Relaxed structures from a DFT study of CH3CH2CHC adsorbed on Si-terminated Mo3Si(110)

They can include metastable forms and reference structures, such as a clean host or a free molecule. Learned potentials proposed many of the starting structures, and made any amorphous part.

A slab (C4H6Mo48Si24), relaxed in rev-vdW-DF2 with the first 32 atoms held:
82
Lattice="11.9807 0 0 -3.9936 11.2955 0 0 0 25" pbc="T T F"
Si 5.99 0 6
Si 9.984 1.412 6
Si 1.997 2.824 6
Si 5.99 4.236 6
Si -1.997 5.648 6
Si 1.997 7.06 6
Si 5.99 8.472 6
Si -1.997 9.884 6
Mo 0.499 0.706 6.865
Mo 3.494 0.706 6.865
Mo -0.499 3.53 6.865
Mo 8.486 3.53 6.865
Mo 4.493 6.354 6.865
Mo 7.488 6.354 6.865
Mo 0.499 9.178 6.865
Mo 3.494 9.178 6.865
Mo 7.987 0.706 7.729
Mo 5.99 2.118 7.729
Mo 3.994 3.53 7.729
Mo 1.997 4.942 7.729
Mo 0 6.354 7.729
Mo -1.997 7.766 7.729
Mo 7.987 9.178 7.729
Mo 5.99 10.589 7.729
Mo 1.498 2.118 8.594
Mo 10.483 2.118 8.594
Mo 6.489 4.942 8.594
Mo 9.485 4.942 8.594
Mo 2.496 7.766 8.594
Mo 5.491 7.766 8.594
Mo -1.498 10.589 8.594
Mo 1.498 10.589 8.594
Si 0.001 0.013 9.427
Si 3.984 1.405 9.436
Si 7.994 2.844 9.444
Si 0.001 4.232 9.439
Si 4.003 5.661 9.44
Si 7.979 7.04 9.445
Si 0.013 8.48 9.437
Si 3.989 9.876 9.434
Mo 9.424 0.625 10.32
Mo 6.552 0.796 10.317
Mo 5.411 3.464 10.318
Mo 2.54 3.633 10.31
Mo 1.457 6.269 10.348
Mo -1.421 6.415 10.319
Mo -2.559 9.085 10.311
Mo 6.55 9.261 10.317
Mo 1.981 0.684 11.129
Mo 3.997 7.77 11.147
Mo 2.009 9.217 11.148
Mo -0.008 2.129 11.162
Mo 9.983 3.537 11.178
Mo 7.983 4.938 11.172
Mo 5.986 6.354 11.18
Mo 0.001 10.597 11.153
Mo 4.439 2.05 12.097
Mo 7.527 2.204 12.108
Mo 8.451 7.705 12.117
Mo -0.46 7.862 12.07
Mo 4.442 10.529 12.107
Mo 7.53 10.654 12.099
Mo 0.465 4.818 12.234
Mo 3.484 5.045 12.232
Si 2.064 2.795 12.631
Si 6.036 0.088 12.691
Si 9.928 1.347 12.688
Si 5.912 4.183 12.713
Si -1.937 5.727 12.706
Si 1.94 7.14 12.705
Si 6.032 8.538 12.688
Si -2.048 9.83 12.683
C 2.139 5.516 13.72
C 1.109 5.156 14.601
H -0.629 2.926 14.838
H 0.421 5.941 14.94
H 1.869 3.213 15.154
C 1.153 3.967 15.529
C -0.218 3.336 15.774
H -0.933 4.082 16.154
H -0.152 2.521 16.508
H 1.57 4.323 16.491

A slab (C4H6Mo48Si24), relaxed in rev-vdW-DF2 with the first 32 atoms held:
82
Lattice="11.9807 0 0 -3.9936 11.2955 0 0 0 25" pbc="T T F"
Si 5.99 0 6
Si 9.984 1.412 6
Si 1.997 2.824 6
Si 5.99 4.236 6
Si -1.997 5.648 6
Si 1.997 7.06 6
Si 5.99 8.472 6
Si -1.997 9.884 6
Mo 0.499 0.706 6.865
Mo 3.494 0.706 6.865
Mo -0.499 3.53 6.865
Mo 8.486 3.53 6.865
Mo 4.493 6.354 6.865
Mo 7.488 6.354 6.865
Mo 0.499 9.178 6.865
Mo 3.494 9.178 6.865
Mo 7.987 0.706 7.729
Mo 5.99 2.118 7.729
Mo 3.994 3.53 7.729
Mo 1.997 4.942 7.729
Mo 0 6.354 7.729
Mo -1.997 7.766 7.729
Mo 7.987 9.178 7.729
Mo 5.99 10.589 7.729
Mo 1.498 2.118 8.594
Mo 10.483 2.118 8.594
Mo 6.489 4.942 8.594
Mo 9.485 4.942 8.594
Mo 2.496 7.766 8.594
Mo 5.491 7.766 8.594
Mo -1.498 10.589 8.594
Mo 1.498 10.589 8.594
Si 0.008 0.005 9.436
Si 3.991 1.401 9.423
Si 7.991 2.831 9.431
Si -0.013 4.225 9.438
Si 3.999 5.666 9.442
Si 7.985 7.055 9.439
Si 0 8.48 9.439
Si 3.984 9.862 9.446
Mo 9.423 0.616 10.316
Mo 6.55 0.786 10.32
Mo 5.43 3.446 10.315
Mo 2.557 3.624 10.316
Mo 1.42 6.293 10.315
Mo -1.453 6.442 10.343
Mo -2.548 9.088 10.324
Mo 6.565 9.244 10.324
Mo 2.011 0.728 11.127
Mo 9.972 3.488 11.149
Mo 7.982 4.934 11.141
Mo 0.002 2.109 11.156
Mo 5.992 6.352 11.169
Mo 3.988 7.758 11.171
Mo 1.991 9.17 11.181
Mo 0.008 10.585 11.151
Mo 4.451 2.052 12.102
Mo 7.534 2.177 12.105
Mo 0.478 4.84 12.07
Mo 3.535 5.012 12.108
Mo 4.454 10.517 12.114
Mo 7.553 10.662 12.102
Mo 8.429 7.647 12.184
Mo -0.555 7.853 12.227
Si 6.037 0.06 12.69
Si 9.939 1.324 12.692
Si 2.057 2.874 12.688
Si 5.945 4.169 12.685
Si -1.943 5.54 12.708
Si 1.918 6.992 12.702
Si 6.043 8.536 12.703
Si -2.04 9.935 12.664
C -1.941 7.12 13.693
C 9.02 7.527 14.56
H 7.928 5.682 14.744
H -2.908 8.543 14.979
C 8.175 6.564 15.361
H 7.221 7.046 15.629
H 9.83 5.571 16.378
C 8.905 6.11 16.634
H 8.268 5.441 17.231
H 9.179 6.971 17.262

A slab (C4H6Mo48Si24), relaxed in rev-vdW-DF2 with the first 32 atoms held:
82
Lattice="11.9807 0 0 -3.9936 11.2955 0 0 0 25" pbc="T T F"
Si 5.99 0 6
Si 9.984 1.412 6
Si 1.997 2.824 6
Si 5.99 4.236 6
Si -1.997 5.648 6
Si 1.997 7.06 6
Si 5.99 8.472 6
Si -1.997 9.884 6
Mo 0.499 0.706 6.865
Mo 3.494 0.706 6.865
Mo -0.499 3.53 6.865
Mo 8.486 3.53 6.865
Mo 4.493 6.354 6.865
Mo 7.488 6.354 6.865
Mo 0.499 9.178 6.865
Mo 3.494 9.178 6.865
Mo 7.987 0.706 7.729
Mo 5.99 2.118 7.729
Mo 3.994 3.53 7.729
Mo 1.997 4.942 7.729
Mo 0 6.354 7.729
Mo -1.997 7.766 7.729
Mo 7.987 9.178 7.729
Mo 5.99 10.589 7.729
Mo 1.498 2.118 8.594
Mo 10.483 2.118 8.594
Mo 6.489 4.942 8.594
Mo 9.485 4.942 8.594
Mo 2.496 7.766 8.594
Mo 5.491 7.766 8.594
Mo -1.498 10.589 8.594
Mo 1.498 10.589 8.594
Si 0.002 0.011 9.423
Si 3.984 1.406 9.436
Si 7.997 2.846 9.447
Si 0 4.227 9.44
Si 3.996 5.652 9.44
Si 7.982 7.041 9.442
Si 0.012 8.482 9.438
Si 3.99 9.876 9.431
Mo 9.425 0.625 10.32
Mo 6.551 0.796 10.316
Mo 5.415 3.462 10.32
Mo 2.548 3.619 10.325
Mo 1.452 6.265 10.343
Mo -1.42 6.414 10.316
Mo -2.557 9.083 10.316
Mo 6.551 9.261 10.316
Mo 1.982 0.684 11.127
Mo 3.998 7.774 11.141
Mo 2.008 9.22 11.148
Mo -0.007 2.123 11.152
Mo 9.99 3.538 11.182
Mo 7.991 4.949 11.171
Mo 5.989 6.356 11.168
Mo -0.003 10.598 11.155
Mo 4.428 2.045 12.1
Mo 7.526 2.191 12.114
Mo 8.445 7.695 12.109
Mo -0.479 7.868 12.07
Mo 4.446 10.531 12.105
Mo 7.529 10.656 12.103
Mo 0.558 4.854 12.227
Mo 3.553 5.063 12.183
Si 6.034 0.088 12.692
Si 9.937 1.352 12.69
Si 2.042 2.773 12.667
Si 5.933 4.171 12.697
Si -1.917 5.715 12.703
Si 1.941 7.17 12.706
Si 6.034 8.537 12.686
Si -2.057 9.834 12.688
C 1.946 5.59 13.693
C 2.955 5.209 14.582
H 3.923 7.114 14.813
H 2.925 4.189 14.995
H 5.8 5.472 15.101
C 3.763 6.19 15.398
C 5.091 5.654 15.925
H 3.133 6.487 16.26
H 4.954 4.704 16.464
H 5.558 6.372 16.614

A slab (C4H6Mo48Si24), relaxed in rev-vdW-DF2 with the first 32 atoms held:
82
Lattice="11.9807 0 0 -3.9936 11.2955 0 0 0 25" pbc="T T F"
Si 5.99 0 6
Si 9.984 1.412 6
Si 1.997 2.824 6
Si 5.99 4.236 6
Si -1.997 5.648 6
Si 1.997 7.06 6
Si 5.99 8.472 6
Si -1.997 9.884 6
Mo 0.499 0.706 6.865
Mo 3.494 0.706 6.865
Mo -0.499 3.53 6.865
Mo 8.486 3.53 6.865
Mo 4.493 6.354 6.865
Mo 7.488 6.354 6.865
Mo 0.499 9.178 6.865
Mo 3.494 9.178 6.865
Mo 7.987 0.706 7.729
Mo 5.99 2.118 7.729
Mo 3.994 3.53 7.729
Mo 1.997 4.942 7.729
Mo 0 6.354 7.729
Mo -1.997 7.766 7.729
Mo 7.987 9.178 7.729
Mo 5.99 10.589 7.729
Mo 1.498 2.118 8.594
Mo 10.483 2.118 8.594
Mo 6.489 4.942 8.594
Mo 9.485 4.942 8.594
Mo 2.496 7.766 8.594
Mo 5.491 7.766 8.594
Mo -1.498 10.589 8.594
Mo 1.498 10.589 8.594
Si 0.004 0.011 9.436
Si 3.987 1.396 9.438
Si 7.989 2.823 9.439
Si -0.013 4.23 9.427
Si 4.009 5.662 9.445
Si 7.972 7.046 9.444
Si 0.005 8.478 9.434
Si 3.984 9.872 9.442
Mo 9.406 0.634 10.315
Mo 5.456 3.438 10.315
Mo 2.563 3.619 10.312
Mo 1.438 6.268 10.315
Mo -1.441 6.437 10.321
Mo -2.56 9.09 10.318
Mo 6.529 9.274 10.316
Mo 6.549 0.772 10.352
Mo 0.014 2.139 11.127
Mo 1.989 9.17 11.144
Mo -0.035 10.564 11.15
Mo 1.988 0.702 11.155
Mo 9.971 3.534 11.163
Mo 7.98 4.94 11.179
Mo 5.994 6.359 11.169
Mo 3.992 7.77 11.179
Mo 4.416 2.052 12.071
Mo 0.454 4.883 12.1
Mo 3.542 4.996 12.114
Mo 8.417 7.696 12.107
Mo -0.461 7.832 12.109
Mo 7.531 10.662 12.101
Mo 7.594 2.193 12.231
Mo 4.395 10.571 12.212
Si 10.042 1.367 12.649
Si 5.876 0.004 12.718
Si 2.031 2.89 12.683
Si 5.939 4.151 12.696
Si -1.955 5.718 12.691
Si 1.949 6.998 12.687
Si 6.012 8.561 12.709
Si -2.067 9.81 12.694
C 7.455 0.364 13.707
C 7.54 1.446 14.591
H 8.549 1.686 14.972
H 5.464 1.848 14.989
H 6.664 4.064 15.315
C 6.436 1.904 15.514
C 6.654 3.293 16.105
H 6.375 1.17 16.342
H 7.618 3.353 16.632
H 5.859 3.549 16.818
